Relaxed structures from a DFT study of Sn on Mo's site in free-standing monolayer 2H-MoS2

They can include metastable forms and reference structures, such as a clean host or a free molecule. Learned potentials proposed many of the starting structures, and made any amorphous part.

A slab (Mo35S72Sn, charge +2, net moment 2 μB), relaxed in r2SCAN+rVV10:
108
Lattice="19.0338 0 0 -9.5169 16.4837 0 0 0 19" pbc="T T F"
S 6.364 1.84 7.94
S 9.517 1.839 7.94
S 12.67 1.84 7.941
S 0 1.968 7.916
S -1.604 4.636 7.931
S 1.603 4.636 7.931
S 4.774 4.59 7.941
S 7.937 4.585 7.94
S 11.097 4.585 7.941
S 14.26 4.59 7.942
S -3.18 7.339 7.94
S 0 7.345 7.942
S 3.18 7.34 7.94
S 6.349 7.326 7.938
S 9.517 7.326 7.944
S 12.685 7.326 7.938
S -4.751 10.062 7.942
S -1.582 10.073 7.938
S 1.582 10.073 7.939
S 4.752 10.062 7.943
S 7.937 10.066 7.939
S 11.097 10.066 7.94
S -6.28 12.771 7.926
S -3.147 12.808 7.941
S 0 12.817 7.94
S 3.147 12.808 7.941
S 6.28 12.771 7.927
S -7.775 15.482 7.924
S 7.775 15.482 7.925
S -4.68 15.555 7.926
S -1.565 15.567 7.938
S 1.566 15.567 7.939
S 4.68 15.555 7.928
S 3.191 1.841 7.956
S 15.842 1.842 7.957
S 9.517 12.845 7.962
Sn 0 0.001 9.497
Mo 6.382 0.002 9.5
Mo 9.517 0.005 9.501
Mo 12.652 0.002 9.502
Mo -1.63 2.848 9.501
Mo 1.63 2.849 9.5
Mo 4.784 2.76 9.5
Mo 7.939 2.755 9.5
Mo 11.095 2.755 9.501
Mo 14.25 2.76 9.501
Mo -3.186 5.516 9.501
Mo 0 5.52 9.5
Mo 3.186 5.516 9.5
Mo 6.355 5.503 9.5
Mo 9.517 5.497 9.5
Mo 12.679 5.504 9.501
Mo 4.765 8.239 9.5
Mo 7.927 8.242 9.5
Mo 11.107 8.242 9.5
Mo 14.269 8.239 9.5
Mo -1.59 8.251 9.5
Mo 1.59 8.251 9.5
Mo -3.161 10.981 9.5
Mo 0 10.988 9.5
Mo 3.161 10.981 9.501
Mo 6.34 10.97 9.501
Mo 9.517 10.985 9.501
Mo 12.694 10.971 9.501
Mo -7.818 13.647 9.501
Mo 7.818 13.647 9.502
Mo -4.725 13.724 9.501
Mo -1.574 13.735 9.5
Mo 1.575 13.735 9.501
Mo 4.725 13.724 9.502
Mo -6.212 16.467 9.501
Mo 6.213 16.467 9.502
S 3.192 1.842 11.045
S 15.842 1.842 11.046
S 9.517 12.844 11.041
S 6.364 1.841 11.061
S 9.517 1.839 11.061
S 12.67 1.841 11.062
S 0.001 1.966 11.084
S -1.603 4.636 11.07
S 1.604 4.636 11.07
S 4.774 4.59 11.059
S 7.937 4.585 11.06
S 11.097 4.585 11.06
S 14.26 4.59 11.06
S -3.18 7.339 11.061
S 0 7.345 11.058
S 3.18 7.339 11.061
S 6.349 7.326 11.063
S 9.517 7.326 11.057
S 12.685 7.326 11.063
S -4.751 10.062 11.058
S -1.582 10.073 11.062
S 1.582 10.073 11.062
S 4.751 10.061 11.059
S 7.937 10.065 11.062
S 11.097 10.066 11.062
S -6.28 12.771 11.076
S -3.147 12.808 11.06
S 0 12.817 11.061
S 3.147 12.808 11.061
S 6.28 12.771 11.077
S -7.776 15.483 11.076
S 7.777 15.483 11.077
S -4.68 15.555 11.075
S -1.566 15.567 11.063
S 1.565 15.567 11.064
S 4.681 15.555 11.076

A slab (Mo35S72Sn, charge +2), relaxed in r2SCAN+rVV10:
108
Lattice="19.0338 0 0 -9.5169 16.4837 0 0 0 19" pbc="T T F"
S 3.193 1.833 7.95
S 6.357 1.842 7.942
S 9.516 1.838 7.938
S 12.677 1.842 7.94
S 15.843 1.831 7.947
S 0.001 1.973 7.925
S -1.605 4.632 7.94
S 1.606 4.631 7.941
S 4.773 4.59 7.939
S 7.936 4.581 7.942
S 11.097 4.581 7.941
S 14.26 4.59 7.936
S -3.179 7.335 7.941
S 0.001 7.346 7.94
S 3.179 7.335 7.942
S 6.349 7.322 7.939
S 9.517 7.321 7.943
S 12.685 7.323 7.938
S -4.75 10.057 7.943
S -1.582 10.071 7.94
S 1.582 10.07 7.94
S 4.75 10.055 7.942
S 7.937 10.061 7.939
S 11.096 10.061 7.94
S -6.273 12.76 7.921
S -3.147 12.807 7.942
S 0 12.817 7.94
S 3.146 12.806 7.941
S 6.273 12.758 7.92
S -7.783 15.455 7.917
S 7.781 15.455 7.916
S -4.7 15.556 7.937
S -1.572 15.568 7.94
S 1.57 15.569 7.939
S 4.696 15.556 7.933
S 9.517 12.846 7.967
Mo 3.283 0.004 9.502
Mo 6.371 0.002 9.501
Mo 9.516 0.007 9.5
Mo 12.663 0.003 9.499
Mo 15.749 0.001 9.498
Mo 11.095 2.75 9.5
Mo -1.619 2.827 9.501
Mo 1.62 2.826 9.502
Mo 4.774 2.764 9.502
Mo 7.939 2.75 9.501
Mo 14.26 2.763 9.5
Mo 0 5.525 9.502
Mo 3.192 5.512 9.502
Mo 6.353 5.498 9.502
Mo 9.517 5.494 9.501
Mo 12.682 5.499 9.5
Mo 15.841 5.511 9.501
Mo -1.587 8.247 9.501
Mo 1.587 8.247 9.502
Mo 4.764 8.235 9.501
Mo 7.928 8.237 9.501
Mo 11.106 8.236 9.501
Mo 14.27 8.235 9.501
Mo -3.162 10.979 9.501
Mo 0 10.988 9.501
Mo 3.162 10.979 9.501
Mo 6.337 10.964 9.5
Mo 9.517 10.979 9.5
Mo 12.695 10.965 9.501
Mo -7.802 13.639 9.501
Mo 7.801 13.638 9.5
Mo -4.728 13.717 9.501
Mo -1.575 13.735 9.501
Mo 1.575 13.735 9.5
Mo 4.727 13.717 9.499
Sn 9.518 16.471 9.498
S 9.516 12.846 11.033
S 3.194 1.833 11.055
S 6.358 1.842 11.061
S 9.517 1.837 11.063
S 12.678 1.842 11.059
S 15.841 1.83 11.052
S 0 1.972 11.076
S -1.606 4.631 11.063
S 1.606 4.631 11.063
S 4.774 4.59 11.066
S 7.937 4.581 11.061
S 11.097 4.58 11.059
S 14.26 4.589 11.064
S -3.179 7.335 11.061
S 0 7.346 11.063
S 3.179 7.335 11.062
S 6.349 7.323 11.063
S 9.517 7.321 11.058
S 12.685 7.322 11.063
S -4.751 10.057 11.059
S -1.582 10.071 11.062
S 1.582 10.071 11.062
S 4.75 10.056 11.059
S 7.938 10.062 11.061
S 11.096 10.061 11.062
S -6.274 12.76 11.081
S -3.146 12.807 11.06
S 0 12.818 11.061
S 3.146 12.807 11.06
S 6.273 12.759 11.08
S -7.784 15.455 11.084
S 7.782 15.456 11.081
S -4.699 15.556 11.066
S -1.571 15.568 11.062
S 1.571 15.569 11.061
S 4.698 15.556 11.065

A slab (Mo35S72Sn, net moment 2 μB), relaxed in r2SCAN+rVV10:
108
Lattice="19.0338 0 0 -9.5169 16.4837 0 0 0 19" pbc="T T F"
S 6.367 1.836 7.943
S 9.522 1.834 7.941
S 12.683 1.835 7.942
S 3.208 1.852 7.947
S -0.003 1.977 7.92
S -1.595 4.647 7.928
S 1.61 4.626 7.935
S 4.774 4.595 7.943
S 7.939 4.583 7.942
S 11.105 4.581 7.943
S 14.271 4.584 7.942
S -3.174 7.342 7.94
S 0.004 7.347 7.942
S 3.177 7.341 7.938
S 6.35 7.328 7.941
S 9.52 7.326 7.943
S 12.69 7.326 7.941
S -4.746 10.064 7.94
S -1.582 10.075 7.939
S 1.581 10.074 7.939
S 4.745 10.059 7.939
S 7.931 10.066 7.943
S 11.105 10.067 7.942
S -6.29 12.778 7.928
S -3.152 12.813 7.942
S -0.002 12.815 7.939
S 3.146 12.804 7.941
S 6.286 12.768 7.926
S -7.805 15.492 7.919
S 4.685 15.542 7.925
S 7.789 15.486 7.932
S -4.705 15.563 7.934
S -1.57 15.564 7.938
S 1.567 15.563 7.939
S 15.866 1.828 7.965
S 9.517 12.826 7.965
Sn 0.038 0.02 9.5
Mo 3.276 0.024 9.499
Mo 9.517 0 9.499
Mo 11.103 2.749 9.499
Mo 1.658 2.824 9.5
Mo 4.787 2.763 9.499
Mo 7.945 2.752 9.499
Mo 14.265 2.754 9.499
Mo -1.605 2.866 9.5
Mo -3.179 5.519 9.499
Mo 0.005 5.525 9.499
Mo 3.184 5.525 9.499
Mo 6.357 5.503 9.499
Mo 9.522 5.497 9.499
Mo 12.69 5.499 9.499
Mo -4.757 8.242 9.499
Mo 4.759 8.241 9.499
Mo 7.932 8.24 9.499
Mo 11.108 8.239 9.499
Mo -1.585 8.253 9.499
Mo 1.59 8.253 9.499
Mo -6.326 10.97 9.499
Mo -3.161 10.984 9.499
Mo -0.001 10.988 9.499
Mo 3.161 10.979 9.499
Mo 6.324 10.964 9.5
Mo 9.518 10.976 9.5
Mo 7.832 13.643 9.5
Mo -7.837 13.66 9.5
Mo -4.729 13.724 9.499
Mo -1.574 13.734 9.499
Mo 1.572 13.73 9.499
Mo 4.721 13.714 9.5
Mo 6.215 16.445 9.5
Mo -3.14 16.477 9.499
Mo 3.141 16.477 9.499
S 15.866 1.829 11.034
S 9.517 12.825 11.035
S 6.367 1.836 11.054
S 9.522 1.834 11.057
S 12.683 1.835 11.056
S 3.209 1.852 11.051
S -0.003 1.977 11.081
S -1.596 4.648 11.071
S 1.61 4.627 11.064
S 4.774 4.595 11.055
S 7.939 4.583 11.056
S 11.105 4.581 11.055
S 14.271 4.584 11.056
S -3.174 7.342 11.058
S 0.004 7.347 11.057
S 3.177 7.341 11.061
S 6.35 7.328 11.057
S 9.52 7.326 11.055
S 12.69 7.326 11.057
S -4.746 10.063 11.058
S -1.582 10.075 11.06
S 1.581 10.074 11.06
S 4.745 10.059 11.059
S 7.931 10.065 11.056
S 11.106 10.066 11.056
S -6.289 12.778 11.071
S -3.152 12.813 11.057
S -0.002 12.815 11.06
S 3.145 12.804 11.058
S 6.285 12.768 11.074
S -7.804 15.491 11.081
S 4.684 15.542 11.074
S 7.789 15.486 11.069
S -4.705 15.563 11.064
S -1.57 15.564 11.06
S 1.567 15.563 11.059

A slab (Mo35S72Sn), relaxed in r2SCAN+rVV10:
108
Lattice="19.0338 0 0 -9.5169 16.4837 0 0 0 19" pbc="T T F"
S 6.358 1.838 7.938
S 9.521 1.835 7.937
S 12.684 1.838 7.938
S 0.006 1.993 7.919
S -1.599 4.638 7.933
S 1.606 4.639 7.933
S 4.771 4.587 7.938
S 7.937 4.582 7.939
S 11.104 4.581 7.939
S 14.27 4.584 7.938
S -3.174 7.34 7.937
S 3.18 7.341 7.936
S 6.35 7.327 7.937
S 9.52 7.324 7.939
S 12.691 7.326 7.937
S 0.003 7.351 7.937
S -4.747 10.064 7.936
S -1.58 10.076 7.935
S 1.586 10.077 7.935
S 4.752 10.064 7.936
S 7.933 10.064 7.938
S 11.106 10.064 7.938
S -6.3 12.78 7.933
S -3.149 12.81 7.936
S 0.003 12.818 7.935
S 3.154 12.81 7.936
S 6.304 12.777 7.933
S -7.791 15.493 7.918
S 7.793 15.487 7.92
S -4.697 15.555 7.933
S -1.569 15.567 7.936
S 1.575 15.566 7.937
S 4.701 15.554 7.933
S 3.183 1.837 7.953
S 15.862 1.835 7.956
S 9.52 12.816 7.955
Sn 0.002 0 9.504
Mo 6.375 0 9.496
Mo 9.52 0.003 9.495
Mo 12.665 0 9.497
Mo 11.101 2.75 9.496
Mo -1.618 2.845 9.499
Mo 1.631 2.844 9.499
Mo 4.777 2.758 9.497
Mo 7.94 2.75 9.495
Mo 14.264 2.756 9.498
Mo -3.181 5.518 9.497
Mo 0.003 5.532 9.497
Mo 3.188 5.521 9.496
Mo 6.352 5.5 9.495
Mo 9.52 5.496 9.495
Mo 12.689 5.5 9.496
Mo -4.757 8.242 9.495
Mo 4.763 8.242 9.495
Mo 7.933 8.238 9.495
Mo 11.108 8.237 9.495
Mo -1.584 8.254 9.496
Mo 1.59 8.254 9.496
Mo -6.328 10.969 9.496
Mo -3.161 10.984 9.495
Mo 0.003 10.99 9.495
Mo 3.166 10.984 9.496
Mo 6.333 10.967 9.497
Mo 9.519 10.973 9.497
Mo -7.864 13.658 9.499
Mo -4.725 13.72 9.497
Mo -1.573 13.733 9.495
Mo 1.579 13.733 9.496
Mo 4.729 13.719 9.497
Mo 7.869 13.656 9.499
Mo -6.239 16.473 9.499
Mo 6.245 16.467 9.499
S 3.185 1.838 11.044
S 15.86 1.836 11.043
S 9.521 12.814 11.043
S 6.359 1.838 11.054
S 9.52 1.835 11.054
S 12.682 1.838 11.055
S 0.006 1.995 11.081
S -1.599 4.64 11.062
S 1.607 4.641 11.062
S 4.772 4.588 11.054
S 7.937 4.582 11.052
S 11.103 4.582 11.052
S 14.269 4.586 11.055
S -3.174 7.341 11.055
S 3.18 7.342 11.055
S 6.35 7.326 11.054
S 9.52 7.324 11.052
S 12.691 7.326 11.054
S 0.003 7.353 11.055
S -4.746 10.064 11.055
S -1.58 10.077 11.055
S 1.585 10.077 11.055
S 4.751 10.063 11.055
S 7.933 10.062 11.055
S 11.106 10.063 11.054
S -6.299 12.778 11.061
S -3.148 12.81 11.055
S 0.003 12.818 11.055
S 3.153 12.809 11.056
S 6.303 12.775 11.062
S -7.787 15.491 11.082
S 7.79 15.485 11.081
S -4.695 15.554 11.061
S -1.569 15.566 11.055
S 1.574 15.566 11.055
S 4.699 15.553 11.062

A slab (Mo35S72Sn, charge +1, net moment 3 μB), relaxed in r2SCAN+rVV10:
108
Lattice="19.0338 0 0 -9.5169 16.4837 0 0 0 19" pbc="T T F"
S 6.355 1.835 7.944
S 9.514 1.833 7.943
S 12.673 1.835 7.943
S -0.003 1.986 7.923
S -1.606 4.645 7.929
S 1.601 4.645 7.93
S 4.767 4.585 7.944
S 7.932 4.579 7.945
S 11.096 4.579 7.945
S 14.261 4.586 7.944
S -3.181 7.34 7.942
S -0.002 7.348 7.944
S 3.176 7.34 7.943
S 6.345 7.322 7.943
S 9.514 7.32 7.945
S 12.683 7.322 7.943
S -4.75 10.058 7.942
S -1.585 10.073 7.942
S 1.58 10.073 7.942
S 4.745 10.058 7.942
S 7.927 10.057 7.944
S 11.102 10.057 7.944
S -6.297 12.77 7.929
S -3.154 12.806 7.944
S -0.003 12.814 7.941
S 3.148 12.806 7.944
S 6.292 12.769 7.929
S -7.797 15.488 7.922
S -4.693 15.547 7.929
S 4.688 15.547 7.928
S 7.792 15.488 7.921
S -1.572 15.563 7.942
S 1.567 15.563 7.942
S 3.179 1.835 7.962
S 15.85 1.835 7.961
S 9.514 12.808 7.961
Mo 9.514 0.001 9.502
Mo 7.935 2.748 9.502
Mo 11.094 2.748 9.502
Mo 4.774 2.756 9.503
Mo 14.254 2.756 9.502
Mo -1.627 2.863 9.502
Mo 1.622 2.863 9.502
Mo -3.187 5.518 9.502
Mo -0.003 5.525 9.502
Mo 3.182 5.518 9.503
Mo 6.348 5.497 9.503
Mo 9.514 5.493 9.502
Mo 12.681 5.497 9.502
Mo 4.759 8.238 9.503
Mo 7.927 8.233 9.502
Mo 11.101 8.233 9.502
Mo 14.27 8.238 9.502
Mo -1.591 8.251 9.503
Mo 1.586 8.251 9.503
Mo -6.331 10.963 9.502
Mo -3.166 10.979 9.502
Mo -0.003 10.987 9.502
Mo 3.161 10.979 9.502
Mo 6.326 10.963 9.502
Mo 9.514 10.966 9.502
Mo -7.851 13.642 9.502
Mo 7.845 13.642 9.501
Mo -4.733 13.718 9.502
Mo -1.578 13.731 9.502
Mo 1.572 13.731 9.502
Mo 4.727 13.718 9.502
Mo -6.226 16.456 9.502
Mo -3.146 16.48 9.502
Mo 3.141 16.48 9.502
Mo 6.22 16.456 9.501
Sn 9.515 16.481 9.497
S 3.178 1.834 11.043
S 15.85 1.834 11.041
S 9.514 12.809 11.042
S 6.355 1.835 11.061
S 9.515 1.833 11.062
S 12.674 1.835 11.06
S -0.003 1.983 11.078
S -1.606 4.644 11.075
S 1.601 4.644 11.075
S 4.767 4.585 11.061
S 7.932 4.579 11.06
S 11.097 4.579 11.06
S 14.261 4.585 11.06
S -3.181 7.34 11.062
S -0.003 7.348 11.061
S 3.176 7.34 11.063
S 6.345 7.322 11.062
S 9.514 7.32 11.06
S 12.683 7.322 11.062
S -4.751 10.058 11.062
S -1.585 10.073 11.063
S 1.58 10.074 11.063
S 4.745 10.059 11.063
S 7.927 10.057 11.061
S 11.102 10.057 11.06
S -6.298 12.77 11.075
S -3.154 12.807 11.06
S -0.003 12.815 11.063
S 3.149 12.807 11.06
S 6.292 12.77 11.074
S -7.8 15.489 11.079
S -4.694 15.547 11.075
S 4.689 15.547 11.074
S 7.795 15.49 11.078
S -1.572 15.563 11.062
S 1.567 15.563 11.062

A slab (Mo35S72Sn, charge +1, net moment 1 μB), relaxed in r2SCAN+rVV10:
108
Lattice="19.0338 0 0 -9.5169 16.4837 0 0 0 19" pbc="T T F"
S 6.358 1.837 7.942
S 9.517 1.835 7.941
S 12.676 1.837 7.942
S 0 1.991 7.92
S -1.603 4.647 7.929
S 1.604 4.647 7.929
S 4.77 4.587 7.943
S 7.935 4.581 7.943
S 11.099 4.581 7.943
S 14.264 4.587 7.942
S -3.178 7.342 7.941
S 3.179 7.342 7.941
S 6.348 7.324 7.941
S 9.517 7.322 7.943
S 12.686 7.324 7.941
S 0 7.351 7.943
S -4.748 10.061 7.941
S -1.582 10.076 7.94
S 1.583 10.076 7.94
S 4.748 10.061 7.941
S 7.929 10.059 7.942
S 11.105 10.059 7.942
S -6.295 12.773 7.93
S -3.151 12.808 7.942
S 0 12.816 7.94
S 3.151 12.808 7.942
S 6.296 12.773 7.93
S -7.795 15.492 7.922
S -4.69 15.549 7.928
S 4.69 15.549 7.928
S 7.796 15.492 7.921
S -1.569 15.565 7.94
S 1.569 15.565 7.941
S 3.181 1.838 7.961
S 15.853 1.838 7.96
S 9.517 12.809 7.959
Sn 0 0.004 9.497
Mo 6.374 -0.002 9.501
Mo 9.517 0.003 9.501
Mo 12.66 -0.001 9.501
Mo 7.938 2.75 9.501
Mo 4.777 2.757 9.501
Mo 11.097 2.75 9.501
Mo 14.257 2.757 9.501
Mo -1.626 2.865 9.501
Mo 1.626 2.865 9.501
Mo -3.185 5.521 9.501
Mo 0 5.528 9.501
Mo 3.185 5.52 9.501
Mo 6.351 5.499 9.501
Mo 9.517 5.495 9.501
Mo 12.684 5.499 9.501
Mo 4.762 8.241 9.501
Mo 7.93 8.235 9.501
Mo 11.104 8.235 9.501
Mo 14.272 8.241 9.501
Mo -1.589 8.254 9.501
Mo 1.589 8.254 9.501
Mo -6.329 10.965 9.501
Mo -3.164 10.982 9.501
Mo 0 10.989 9.501
Mo 3.164 10.982 9.501
Mo 6.33 10.965 9.501
Mo 9.517 10.968 9.501
Mo -7.853 13.645 9.501
Mo 7.853 13.645 9.5
Mo -4.729 13.72 9.501
Mo -1.575 13.733 9.501
Mo 1.575 13.733 9.501
Mo 4.73 13.72 9.501
Mo -6.224 16.458 9.501
Mo 6.224 16.458 9.5
S 3.181 1.838 11.041
S 15.853 1.838 11.041
S 9.517 12.809 11.042
S 6.358 1.837 11.06
S 9.517 1.835 11.06
S 12.676 1.837 11.059
S 0 1.989 11.08
S -1.603 4.647 11.073
S 1.603 4.647 11.073
S 4.77 4.587 11.059
S 7.935 4.581 11.058
S 11.099 4.581 11.058
S 14.264 4.587 11.059
S -3.178 7.342 11.061
S 3.179 7.342 11.061
S 6.348 7.324 11.06
S 9.517 7.321 11.058
S 12.686 7.324 11.06
S 0 7.351 11.059
S -4.748 10.061 11.061
S -1.582 10.076 11.061
S 1.583 10.076 11.062
S 4.748 10.061 11.061
S 7.929 10.059 11.059
S 11.105 10.059 11.059
S -6.296 12.773 11.071
S -3.151 12.809 11.059
S 0 12.817 11.061
S 3.152 12.809 11.059
S 6.296 12.774 11.071
S -7.797 15.493 11.077
S -4.69 15.549 11.073
S 4.691 15.549 11.073
S 7.797 15.493 11.077
S -1.569 15.565 11.061
S 1.57 15.565 11.061

A slab (Mo35S72Sn, charge +1, net moment 3 μB), relaxed in HSE06:
108
Lattice="18.902 0 0 -9.451 16.3696 0 0 0 19" pbc="T T F"
S 9.451 1.821 7.95
S 0.001 1.979 7.93
S -1.592 4.617 7.934
S 1.593 4.616 7.934
S -3.156 7.292 7.948
S 3.157 7.291 7.949
S 6.304 7.273 7.95
S 12.599 7.273 7.95
S -4.714 9.99 7.949
S -1.571 10.005 7.948
S 1.571 10.005 7.948
S 4.714 9.989 7.949
S -6.249 12.682 7.935
S 0 12.727 7.948
S 6.249 12.68 7.935
S -7.737 15.379 7.932
S -4.657 15.44 7.935
S 4.655 15.439 7.935
S 7.735 15.378 7.93
S -1.558 15.456 7.949
S 1.557 15.456 7.949
S 3.162 1.825 7.969
S 6.315 1.824 7.951
S 12.587 1.823 7.951
S 15.742 1.823 7.971
S 7.881 4.549 7.952
S 11.023 4.549 7.952
S 4.738 4.556 7.95
S 14.165 4.556 7.951
S 0 7.3 7.95
S 9.451 7.27 7.952
S 7.874 9.987 7.951
S 11.029 9.988 7.951
S -3.129 12.719 7.951
S 3.129 12.718 7.951
S 9.451 12.718 7.97
Mo 9.451 0.002 9.501
Sn 18.899 0 9.498
Mo 4.747 2.74 9.501
Mo 7.883 2.73 9.501
Mo 11.019 2.73 9.501
Mo 14.156 2.739 9.501
Mo 1.615 2.849 9.5
Mo -1.614 2.85 9.5
Mo -3.162 5.483 9.5
Mo 0.001 5.489 9.5
Mo 3.163 5.483 9.5
Mo 6.307 5.46 9.501
Mo 9.452 5.456 9.501
Mo 12.596 5.461 9.501
Mo -1.577 8.196 9.501
Mo 1.578 8.196 9.501
Mo 4.728 8.182 9.501
Mo 7.875 8.176 9.501
Mo 11.028 8.177 9.501
Mo 14.174 8.183 9.501
Mo -6.283 10.889 9.501
Mo -3.141 10.904 9.501
Mo 0 10.912 9.501
Mo 3.141 10.904 9.501
Mo 6.283 10.888 9.501
Mo 9.451 10.888 9.501
Mo -7.79 13.546 9.501
Mo 7.789 13.545 9.501
Mo -4.697 13.624 9.501
Mo -1.564 13.637 9.501
Mo 1.563 13.637 9.501
Mo 4.696 13.623 9.501
Mo -6.176 16.343 9.501
Mo 6.174 16.341 9.501
Mo -3.121 16.365 9.501
Mo 3.12 16.365 9.501
S 3.162 1.825 11.032
S 15.742 1.824 11.03
S 9.451 12.718 11.032
S 6.315 1.824 11.051
S 9.451 1.821 11.052
S 12.587 1.823 11.051
S 0 1.978 11.069
S 7.88 4.549 11.05
S 11.023 4.549 11.05
S -1.592 4.617 11.066
S 1.593 4.616 11.066
S 4.738 4.556 11.051
S 14.165 4.556 11.051
S -3.156 7.291 11.053
S 0 7.299 11.051
S 3.156 7.291 11.053
S 6.304 7.273 11.052
S 9.452 7.27 11.05
S 12.599 7.273 11.052
S -4.714 9.99 11.053
S -1.571 10.005 11.054
S 1.571 10.005 11.054
S 4.714 9.989 11.053
S 7.873 9.987 11.052
S 11.029 9.988 11.051
S -6.249 12.682 11.067
S -3.129 12.719 11.051
S 0 12.727 11.054
S 3.129 12.718 11.051
S 6.249 12.68 11.067
S -7.738 15.38 11.069
S -4.657 15.44 11.067
S 4.656 15.439 11.067
S 7.737 15.379 11.07
S -1.558 15.456 11.053
S 1.558 15.456 11.053

A slab (Mo35S72Sn, charge +1, net moment 1 μB), relaxed in HSE06:
108
Lattice="18.902 0 0 -9.451 16.3696 0 0 0 19" pbc="T T F"
S 9.45 1.822 7.949
S 12.585 1.824 7.949
S 0 1.977 7.93
S -1.593 4.616 7.935
S 1.592 4.617 7.934
S 4.736 4.557 7.95
S 14.163 4.557 7.949
S -3.157 7.292 7.947
S -0.001 7.3 7.949
S 3.155 7.292 7.948
S 6.303 7.273 7.949
S 12.597 7.274 7.949
S -4.715 9.99 7.948
S -1.572 10.005 7.947
S 1.57 10.005 7.947
S 4.713 9.989 7.948
S -6.25 12.681 7.935
S -3.13 12.719 7.95
S -0.001 12.727 7.947
S 3.128 12.719 7.95
S 6.247 12.68 7.935
S -7.734 15.377 7.929
S -4.657 15.439 7.935
S 4.655 15.44 7.935
S 7.738 15.379 7.931
S -1.559 15.456 7.948
S 1.556 15.456 7.948
S 3.161 1.823 7.97
S 6.313 1.824 7.95
S 15.739 1.825 7.968
S 7.879 4.549 7.951
S 11.021 4.549 7.951
S 9.45 7.27 7.951
S 7.872 9.987 7.95
S 11.027 9.988 7.951
S 9.451 12.718 7.97
Mo 9.45 0.002 9.5
Mo 4.744 2.74 9.5
Mo 7.882 2.73 9.5
Mo 11.018 2.731 9.5
Mo 14.155 2.739 9.499
Mo -1.617 2.846 9.499
Mo 1.613 2.849 9.5
Mo -3.164 5.484 9.499
Mo -0.001 5.49 9.5
Mo 3.162 5.484 9.5
Mo 6.305 5.461 9.5
Mo 9.45 5.456 9.5
Mo 12.594 5.461 9.5
Mo -1.578 8.196 9.5
Mo 1.577 8.196 9.5
Mo 4.727 8.183 9.5
Mo 7.874 8.177 9.501
Mo 11.026 8.177 9.5
Mo 14.173 8.183 9.5
Mo -6.284 10.888 9.501
Mo -3.142 10.904 9.5
Mo -0.001 10.912 9.5
Mo 3.14 10.904 9.5
Mo 6.282 10.887 9.501
Mo 9.449 10.889 9.501
Mo -7.792 13.545 9.501
Mo 7.789 13.546 9.5
Mo -4.697 13.624 9.501
Mo -1.565 13.637 9.5
Mo 1.563 13.637 9.5
Mo 4.695 13.623 9.5
Mo -6.176 16.343 9.501
Mo 6.176 16.345 9.499
Sn -9.447 16.367 9.499
Mo -3.122 16.366 9.5
Mo 3.119 16.366 9.5
S 3.161 1.824 11.031
S 12.585 1.824 11.05
S 15.739 1.825 11.031
S 7.879 4.549 11.05
S 11.021 4.549 11.049
S 14.164 4.557 11.05
S 9.45 7.27 11.05
S 9.451 12.719 11.031
S 6.313 1.824 11.05
S 9.45 1.822 11.051
S 0 1.977 11.068
S -1.593 4.616 11.064
S 1.592 4.617 11.065
S 4.736 4.557 11.051
S -3.157 7.291 11.052
S -0.001 7.3 11.05
S 3.155 7.291 11.052
S 6.302 7.273 11.052
S 12.597 7.273 11.051
S -4.715 9.99 11.052
S -1.572 10.005 11.053
S 1.57 10.005 11.053
S 4.713 9.989 11.053
S 7.872 9.988 11.051
S 11.027 9.988 11.051
S -6.25 12.681 11.066
S -3.129 12.719 11.051
S -0.001 12.727 11.053
S 3.128 12.719 11.05
S 6.247 12.681 11.066
S -7.735 15.378 11.071
S -4.657 15.439 11.066
S 4.656 15.44 11.064
S 7.738 15.379 11.068
S -1.559 15.456 11.052
S 1.557 15.456 11.052
